Relaxed structures: Pm-3m ZrRh3(100) on Pca21 Bi2MoO6(110)

6 cells of ZrRh3(100) on 1 of Bi2MoO6(110), with [011] along [001]; the film is strained by +2.7% and −1.3% in the plane and −0.5% along its normal. The learned potential PET-MAD placed the film on the substrate, for up to three pairs of terminations. DFT then relaxed up to 6 Å on each side of the interface, with the rest of the substrate held and the rest of the film rigid, and the same atoms of each slab alone.

The strained slab of Pm-3m ZrRh3(100) alone (54 Rh and 18 Zr atoms), relaxed in r2SCAN+rVV10:
72
Lattice="5.4732 0 0 0 17.0845 0 0 0 23.04" pbc="T T F"
Rh 4.023 2.382 6.741
Rh 1.286 5.23 6.741
Rh 4.023 8.077 6.741
Rh 1.286 10.925 6.741
Rh 4.023 13.772 6.741
Rh 1.286 16.619 6.741
Zr 1.286 2.383 6.8
Zr 4.022 5.23 6.8
Zr 1.286 8.078 6.8
Zr 4.022 10.925 6.8
Zr 1.286 13.773 6.8
Zr 4.022 16.62 6.8
Rh 2.654 0.959 8.635
Rh 5.391 0.959 8.635
Rh 2.654 3.806 8.635
Rh 5.391 3.806 8.635
Rh 2.654 6.654 8.635
Rh 5.391 6.654 8.635
Rh 2.654 9.501 8.635
Rh 5.391 9.501 8.635
Rh 2.654 12.349 8.635
Rh 5.391 12.348 8.635
Rh 2.654 15.196 8.635
Rh 5.391 15.196 8.635
Zr 1.286 2.383 10.584
Rh 4.022 2.383 10.616
Rh 1.286 5.23 10.616
Zr 4.022 5.23 10.584
Zr 1.286 8.078 10.584
Rh 4.022 8.077 10.616
Rh 1.286 10.925 10.616
Zr 4.022 10.925 10.584
Zr 1.286 13.773 10.584
Rh 4.022 13.772 10.616
Rh 1.286 16.62 10.616
Zr 4.022 16.62 10.584
Rh 2.654 0.959 12.533
Rh 5.39 0.959 12.533
Rh 2.654 3.807 12.533
Rh 5.39 3.807 12.533
Rh 2.654 6.654 12.533
Rh 5.39 6.654 12.533
Rh 2.654 9.501 12.533
Rh 5.39 9.502 12.533
Rh 2.654 12.349 12.533
Rh 5.39 12.349 12.533
Rh 2.654 15.196 12.533
Rh 5.39 15.196 12.533
Zr 1.286 2.384 14.467
Rh 4.022 2.382 14.493
Rh 1.286 5.229 14.493
Zr 4.023 5.232 14.467
Zr 1.286 8.079 14.467
Rh 4.022 8.076 14.493
Rh 1.286 10.924 14.493
Zr 4.023 10.927 14.467
Zr 1.286 13.774 14.467
Rh 4.022 13.771 14.493
Rh 1.286 16.619 14.493
Zr 4.023 16.622 14.467
Rh 2.655 0.956 16.297
Rh 5.394 0.956 16.296
Rh 2.657 3.803 16.296
Rh 5.392 3.803 16.297
Rh 2.655 6.651 16.297
Rh 5.394 6.651 16.296
Rh 2.657 9.498 16.296
Rh 5.392 9.498 16.297
Rh 2.655 12.345 16.297
Rh 5.394 12.345 16.296
Rh 2.657 15.193 16.296
Rh 5.392 15.193 16.297

The interface (32 Bi, 16 Mo, 96 O, 54 Rh and 18 Zr atoms), relaxed in r2SCAN+rVV10:
216
Lattice="5.4732 0 0 0 17.0845 0 0 0 46.08" pbc="T T F"
O 1.805 2.873 7.123
O 1.333 10.657 7.394
O 4.07 1.402 7.631
Bi 0.335 16.858 7.73
Bi 0.067 8.243 7.926
O 3.534 12.231 8.041
Mo 2.729 2.27 8.421
O 3.454 9.214 8.452
Mo 2.614 10.861 8.546
O 1.478 6.676 8.586
O 1.589 15.297 8.634
O 4.325 6.662 8.688
O 4.453 15.603 8.695
O 1.447 1.08 9.16
O 3.134 3.727 9.363
Bi 0.144 13.782 9.364
Bi 0.145 5.052 9.469
O 0.622 8.838 9.904
O 1.664 11.3 10.045
Bi 2.816 7.371 10.105
O 4.088 1.37 10.249
O 4.311 10.909 10.306
Bi 2.829 15.921 10.35
O 0.656 3.071 11.082
O 1.565 5.706 11.095
O 1.555 14.162 11.119
O 4.313 14.228 11.073
O 0.536 16.68 11.067
Mo 0.053 1.351 11.248
O 4.324 5.653 11.19
Mo 0.134 10.173 11.192
Bi 2.773 4.098 11.935
O 2.004 9.34 12.177
Bi 2.791 12.569 12.154
O 2.045 1.321 12.339
O 0.561 11.595 12.252
O 4.746 9.188 12.403
Bi 0.076 15.032 12.787
O 4.786 1.287 12.857
O 3.339 16.048 12.912
Bi 0.018 6.427 12.986
O 3.249 7.316 13.56
Mo 2.839 0.559 13.721
O 1.545 4.821 13.714
Mo 2.839 9.119 13.727
O 4.35 13.405 13.74
O 4.282 4.788 13.81
O 1.613 13.38 13.815
O 3.339 10.878 14.053
Bi 0.076 11.761 14.57
O 3.249 2.093 14.682
O 1.467 17.037 14.656
Bi 0.018 3.148 14.767
O 1.467 9.033 14.838
O 4.203 16.822 15.292
Bi 2.755 5.623 15.364
O 0.512 6.678 15.448
O 4.203 8.818 15.474
Bi 2.813 14.094 15.56
O 0.602 14.977 16.078
O 1.545 3.982 16.32
O 4.35 12.475 16.315
O 4.282 3.95 16.416
Mo 0.102 8.211 16.41
O 1.613 12.45 16.39
Mo 0.102 16.736 16.404
O 0.512 1.454 16.57
Bi 2.755 2.344 17.144
O 0.602 9.807 17.218
O 2.032 7.604 17.347
Bi 2.813 10.823 17.343
O 2.032 16.649 17.517
O 4.769 7.452 17.799
Bi 0.076 13.278 17.973
O 4.769 16.496 17.969
O 3.339 14.294 18.098
Bi 0.018 4.673 18.172
O 3.249 5.562 18.745
O 1.545 3.067 18.9
Mo 2.839 7.365 18.912
O 4.35 11.651 18.926
Mo 2.839 15.89 18.906
O 4.282 3.034 18.996
O 1.613 11.626 19.001
O 3.339 9.124 19.238
Bi 0.076 10.007 19.756
O 1.467 15.283 19.842
O 3.249 0.339 19.868
Bi 0.018 1.394 19.952
O 1.467 7.279 20.024
Bi 2.755 3.869 20.549
O 4.203 15.068 20.478
O 0.512 4.924 20.634
O 4.203 7.063 20.66
Bi 2.813 12.34 20.746
O 0.602 13.223 21.263
O 1.545 2.228 21.506
O 4.35 10.721 21.501
O 4.282 2.196 21.602
Mo 0.102 6.457 21.595
O 1.613 10.696 21.576
Mo 0.102 14.982 21.589
O 0.512 16.785 21.756
Bi 2.676 0.539 22.308
O 0.631 8.024 22.48
O 1.82 5.67 22.616
Bi 2.749 9.1 22.625
O 4.543 5.696 22.883
O 1.823 14.892 22.887
O 4.576 14.652 23.019
Bi 0.032 11.6 23.097
O 3.139 12.477 23.244
Bi 5.452 2.94 23.291
Mo 2.906 5.596 24.043
O 3.401 3.735 24.057
Mo 2.934 14.117 24.089
O 1.561 1.291 24.202
O 4.282 1.269 24.199
O 1.605 9.976 24.303
O 4.354 9.991 24.31
O 2.985 7.394 24.388
O 3.509 15.653 24.977
Bi 0.161 8.456 25.115
O 1.51 5.17 25.257
O 4.418 13.118 25.322
Bi 0 16.915 25.298
O 1.568 13.779 25.4
Bi 2.877 2.188 25.719
O 4.419 5.768 25.671
O 0.007 2.981 25.882
Bi 2.869 10.637 26.138
Mo 0.092 4.628 26.503
Mo 0.13 13.386 26.643
O 4.08 0.576 26.83
O 1.424 9.192 26.876
O 4.138 8.894 26.984
O 1.336 0.578 27.148
Bi 2.732 7.113 27.149
O 1.007 11.835 27.224
Bi 2.647 15.901 27.186
O 0.072 15.04 27.515
O 4.179 4.409 27.851
O 1.331 4.809 27.915
O 4.169 12.927 27.905
Rh 1.452 8.851 29.064
Rh 3.934 0.348 29.157
Zr 1.146 0.585 29.245
Zr 4.264 8.944 29.151
Zr 1.29 11.745 29.309
Rh 1.346 14.661 29.341
Rh 1.292 3.234 29.42
Zr 4.002 3.171 29.444
Rh 4.017 6.1 29.351
Zr 4.157 14.474 29.368
Rh 3.997 11.623 29.468
Zr 1.224 6.063 29.607
Rh 2.694 7.568 31.207
Rh 2.667 10.278 31.234
Rh 5.45 10.302 31.23
Rh 2.648 13.191 31.242
Rh 2.661 16.076 31.185
Rh 5.383 16.087 31.215
Rh 2.622 1.75 31.286
Rh 5.359 1.79 31.288
Rh 2.657 4.631 31.332
Rh 5.359 4.625 31.328
Rh 5.393 7.566 31.269
Rh 5.421 13.17 31.25
Zr 1.288 0.343 33.203
Rh 4.021 0.367 33.231
Rh 1.284 3.213 33.249
Zr 4.013 3.204 33.247
Zr 1.302 6.103 33.213
Rh 4.03 6.077 33.224
Rh 1.289 8.923 33.232
Zr 4.017 8.921 33.225
Zr 1.309 11.744 33.207
Rh 4.037 11.764 33.209
Rh 1.285 14.61 33.197
Zr 4.015 14.634 33.178
Rh 2.659 1.796 35.151
Rh 5.395 1.796 35.151
Rh 2.659 4.643 35.151
Rh 5.395 4.643 35.151
Rh 2.659 7.49 35.151
Rh 5.395 7.49 35.151
Rh 2.659 10.338 35.151
Rh 5.395 10.338 35.151
Rh 2.659 13.185 35.151
Rh 5.395 13.185 35.151
Rh 2.659 16.033 35.151
Rh 5.395 16.033 35.151
Zr 1.292 0.373 37.085
Rh 4.027 0.371 37.111
Rh 1.291 3.218 37.111
Zr 4.028 3.221 37.085
Zr 1.292 6.068 37.085
Rh 4.027 6.066 37.111
Rh 1.291 8.913 37.111
Zr 4.028 8.916 37.085
Zr 1.292 11.763 37.085
Rh 4.027 11.76 37.111
Rh 1.291 14.608 37.111
Zr 4.028 14.611 37.085
Rh 2.662 1.792 38.914
Rh 5.397 1.792 38.915
Rh 2.66 4.64 38.915
Rh 5.399 4.64 38.914
Rh 2.662 7.487 38.914
Rh 5.397 7.487 38.915
Rh 2.66 10.335 38.915
Rh 5.399 10.335 38.914
Rh 2.662 13.182 38.914
Rh 5.397 13.182 38.915
Rh 2.66 16.029 38.915
Rh 5.399 16.029 38.914

The interface (32 Bi, 16 Mo, 96 O, 54 Rh and 18 Zr atoms), relaxed in r2SCAN+rVV10:
216
Lattice="5.4732 0 0 0 17.0845 0 0 0 44.8" pbc="T T F"
O 0.697 9.064 6.576
O 3.95 1.252 6.917
O 3.897 10.589 7.084
Bi 2.597 7.65 7.167
Bi 2.861 15.904 7.236
O 0.594 2.971 7.386
O 0.784 16.944 7.623
O 1.363 6.086 7.812
Mo 5.331 9.983 7.841
Mo 5.38 1.454 7.885
O 4.263 14.313 7.874
O 3.959 6.139 8.034
O 1.613 14.321 7.965
Bi 2.696 4.416 8.547
O 0.618 11.402 8.636
Bi 2.899 12.709 8.742
O 1.978 8.911 8.833
O 4.657 8.853 9.085
O 1.846 1.679 9.305
O 3.302 16.394 9.277
Bi 0.114 15.009 9.413
O 4.658 1.554 9.55
Bi 5.405 6.489 9.632
O 1.545 4.79 10.331
Mo 2.803 0.761 10.421
O 4.232 4.694 10.358
O 4.356 13.387 10.414
O 3.235 7.248 10.476
Mo 2.844 9.025 10.453
O 3.429 10.749 10.526
O 1.617 13.361 10.5
Bi 0.113 11.794 11.263
Bi 5.464 3.138 11.437
O 1.579 17.007 11.383
O 3.255 2.133 11.542
O 1.462 9.11 11.542
O 4.285 16.804 11.902
Bi 2.745 5.552 12.062
O 0.512 6.678 12.148
O 4.203 8.818 12.174
Bi 2.813 14.094 12.26
O 0.602 14.977 12.777
O 1.545 3.982 13.02
O 4.35 12.475 13.015
O 4.282 3.95 13.116
Mo 0.102 8.211 13.109
O 1.613 12.45 13.09
Mo 0.102 16.736 13.103
O 0.512 1.454 13.27
Bi 2.755 2.344 13.844
O 0.602 9.807 13.918
O 2.032 7.604 14.047
Bi 2.813 10.823 14.043
O 2.032 16.649 14.217
O 4.769 7.452 14.499
Bi 0.076 13.278 14.673
O 4.769 16.496 14.669
O 3.339 14.294 14.798
Bi 0.018 4.673 14.872
O 3.249 5.562 15.445
O 1.545 3.067 15.6
Mo 2.839 7.365 15.612
O 4.35 11.651 15.626
Mo 2.839 15.89 15.606
O 4.282 3.034 15.696
O 1.613 11.626 15.7
O 3.339 9.124 15.938
Bi 0.076 10.007 16.456
O 1.467 15.283 16.542
O 3.249 0.339 16.568
Bi 0.018 1.394 16.652
O 1.467 7.279 16.724
Bi 2.755 3.869 17.249
O 4.203 15.068 17.178
O 0.512 4.924 17.333
O 4.203 7.063 17.36
Bi 2.813 12.34 17.446
O 0.602 13.223 17.963
O 1.545 2.228 18.206
O 4.35 10.721 18.201
O 4.282 2.196 18.302
Mo 0.102 6.457 18.295
O 1.613 10.696 18.275
Mo 0.102 14.982 18.289
O 0.512 16.785 18.456
Bi 2.755 0.59 19.029
O 0.602 8.053 19.104
O 2.032 5.85 19.232
Bi 2.813 9.069 19.229
O 2.032 14.895 19.402
O 4.769 5.697 19.685
Bi 0.076 11.524 19.858
O 4.769 14.742 19.855
O 3.339 12.54 19.983
Bi 0.018 2.919 20.057
O 3.249 3.808 20.631
O 1.545 1.313 20.785
Mo 2.839 5.611 20.798
O 4.35 9.897 20.811
Mo 2.839 14.135 20.792
O 4.282 1.28 20.881
O 1.613 9.872 20.886
O 3.339 7.37 21.124
Bi 0.049 8.235 21.647
O 1.475 13.551 21.74
O 3.287 15.637 21.796
O 1.446 5.486 21.862
Bi 5.445 16.744 21.931
O 4.253 13.222 22.255
Bi 2.732 2.156 22.393
O 0.437 3.152 22.485
O 4.199 5.367 22.527
Bi 2.811 10.578 22.592
O 0.764 11.529 23.268
Mo 0.075 4.693 23.442
O 4.376 8.922 23.442
Mo 0.076 13.246 23.448
O 1.534 0.563 23.53
O 1.616 8.933 23.483
O 4.289 0.526 23.615
O 0.378 15.05 23.657
O 0.73 6.213 24.237
O 2.029 3.826 24.354
Bi 2.773 16.083 24.434
Bi 2.851 7.455 24.549
O 4.668 4.04 24.843
O 1.996 13.444 24.805
O 4.599 12.95 24.909
Bi 0.148 9.712 25.13
O 3.067 10.65 25.058
Bi 0.061 1.192 25.373
Mo 2.707 12.184 25.87
Mo 2.761 3.816 25.978
O 1.517 8.203 26.125
O 1.471 16.736 26.149
O 4.284 8.201 26.184
O 4.229 16.735 26.222
O 3.647 2.321 26.529
O 3.125 5.505 26.581
Bi 0.13 6.497 26.698
Bi 0.096 14.952 26.684
O 1.236 11.778 26.802
O 1.235 3.544 26.91
O 3.832 12.395 27.28
Rh 1.408 8.207 28.532
Rh 4.086 8.213 28.518
Rh 1.395 16.653 28.514
Rh 4.089 16.675 28.501
Rh 4.04 2.414 28.592
Rh 4.004 5.178 28.601
Rh 1.379 2.392 28.661
Rh 1.354 5.172 28.743
Rh 1.265 10.932 28.689
Rh 4.1 10.918 28.696
Rh 1.399 13.75 28.721
Rh 4.099 13.842 28.69
Zr 5.439 0.955 30.441
Zr 5.423 6.696 30.42
Rh 2.708 0.977 30.503
Rh 5.394 3.809 30.521
Rh 2.691 6.722 30.493
Zr 2.718 9.509 30.547
Rh 5.448 9.478 30.494
Zr 2.704 15.274 30.489
Rh 5.445 15.268 30.456
Zr 2.705 3.797 30.583
Rh 2.706 12.326 30.604
Zr 5.45 12.359 30.577
Rh 1.324 5.262 32.437
Rh 4.074 5.266 32.438
Rh 1.342 13.821 32.448
Rh 4.076 13.814 32.448
Rh 1.325 2.386 32.459
Rh 4.078 2.377 32.455
Rh 1.336 8.078 32.461
Rh 4.084 8.077 32.46
Rh 1.34 10.913 32.472
Rh 4.083 10.918 32.474
Rh 4.092 16.636 32.458
Rh 1.347 16.651 32.459
Rh 2.712 0.971 34.401
Zr 5.447 0.973 34.383
Zr 2.711 3.821 34.383
Rh 5.449 3.819 34.401
Rh 2.712 6.666 34.401
Zr 5.447 6.668 34.383
Zr 2.711 9.515 34.383
Rh 5.449 9.513 34.401
Rh 2.712 12.361 34.401
Zr 5.447 12.363 34.383
Zr 2.711 15.21 34.383
Rh 5.449 15.208 34.401
Rh 1.344 2.397 36.357
Rh 4.08 2.394 36.356
Rh 1.343 5.242 36.356
Rh 4.081 5.244 36.357
Rh 1.344 8.091 36.357
Rh 4.08 8.089 36.356
Rh 1.343 10.937 36.356
Rh 4.081 10.939 36.357
Rh 1.344 13.786 36.357
Rh 4.08 13.784 36.356
Rh 1.343 16.632 36.356
Rh 4.081 16.634 36.357
Zr 5.45 0.973 38.182
Zr 2.714 3.821 38.182
Zr 5.45 6.668 38.182
Zr 2.714 9.516 38.182
Zr 5.45 12.363 38.182
Zr 2.714 15.21 38.182
Rh 2.714 0.971 38.255
Rh 5.451 3.818 38.255
Rh 2.714 6.665 38.255
Rh 5.451 9.513 38.255
Rh 2.714 12.36 38.255
Rh 5.451 15.207 38.255

The strained slab of Pm-3m ZrRh3(100) alone (54 Rh and 18 Zr atoms), relaxed in r2SCAN+rVV10:
72
Lattice="5.4732 0 0 0 17.0845 0 0 0 23.04" pbc="T T F"
Rh 1.35 2.414 6.698
Rh 4.086 2.414 6.698
Rh 1.35 5.262 6.698
Rh 4.087 5.262 6.698
Rh 1.35 8.109 6.698
Rh 4.086 8.109 6.698
Rh 1.35 10.957 6.698
Rh 4.087 10.956 6.698
Rh 1.35 13.804 6.698
Rh 4.086 13.804 6.698
Rh 1.35 16.652 6.698
Rh 4.087 16.651 6.698
Zr 5.454 0.991 8.527
Zr 2.718 3.838 8.527
Zr 5.454 6.686 8.527
Zr 2.718 9.533 8.527
Zr 5.454 12.38 8.527
Zr 2.718 15.228 8.527
Rh 2.718 0.991 8.587
Rh 5.455 3.838 8.587
Rh 2.718 6.686 8.587
Rh 5.455 9.533 8.587
Rh 2.718 12.38 8.587
Rh 5.455 15.228 8.587
Rh 1.35 2.414 10.495
Rh 4.086 2.415 10.495
Rh 1.35 5.262 10.495
Rh 4.086 5.262 10.495
Rh 1.35 8.109 10.495
Rh 4.086 8.11 10.495
Rh 1.35 10.957 10.495
Rh 4.086 10.957 10.495
Rh 1.35 13.804 10.495
Rh 4.086 13.804 10.495
Rh 1.35 16.652 10.495
Rh 4.086 16.651 10.495
Rh 2.718 0.99 12.444
Zr 5.454 0.992 12.426
Zr 2.717 3.84 12.426
Rh 5.455 3.837 12.444
Rh 2.718 6.685 12.444
Zr 5.454 6.687 12.426
Zr 2.717 9.534 12.426
Rh 5.455 9.532 12.444
Rh 2.718 12.38 12.444
Zr 5.454 12.382 12.426
Zr 2.717 15.229 12.426
Rh 5.455 15.227 12.444
Rh 1.351 2.415 14.4
Rh 4.086 2.413 14.398
Rh 1.349 5.261 14.398
Rh 4.087 5.263 14.4
Rh 1.351 8.11 14.4
Rh 4.086 8.108 14.398
Rh 1.349 10.956 14.398
Rh 4.087 10.958 14.4
Rh 1.351 13.805 14.4
Rh 4.086 13.803 14.398
Rh 1.349 16.651 14.398
Rh 4.087 16.652 14.4
Zr 5.457 0.992 16.225
Zr 2.72 3.84 16.225
Zr 5.457 6.687 16.225
Zr 2.72 9.535 16.225
Zr 5.457 12.382 16.225
Zr 2.72 15.229 16.225
Rh 2.721 0.989 16.298
Rh 5.457 3.837 16.298
Rh 2.721 6.684 16.298
Rh 5.457 9.532 16.298
Rh 2.721 12.379 16.298
Rh 5.457 15.226 16.298
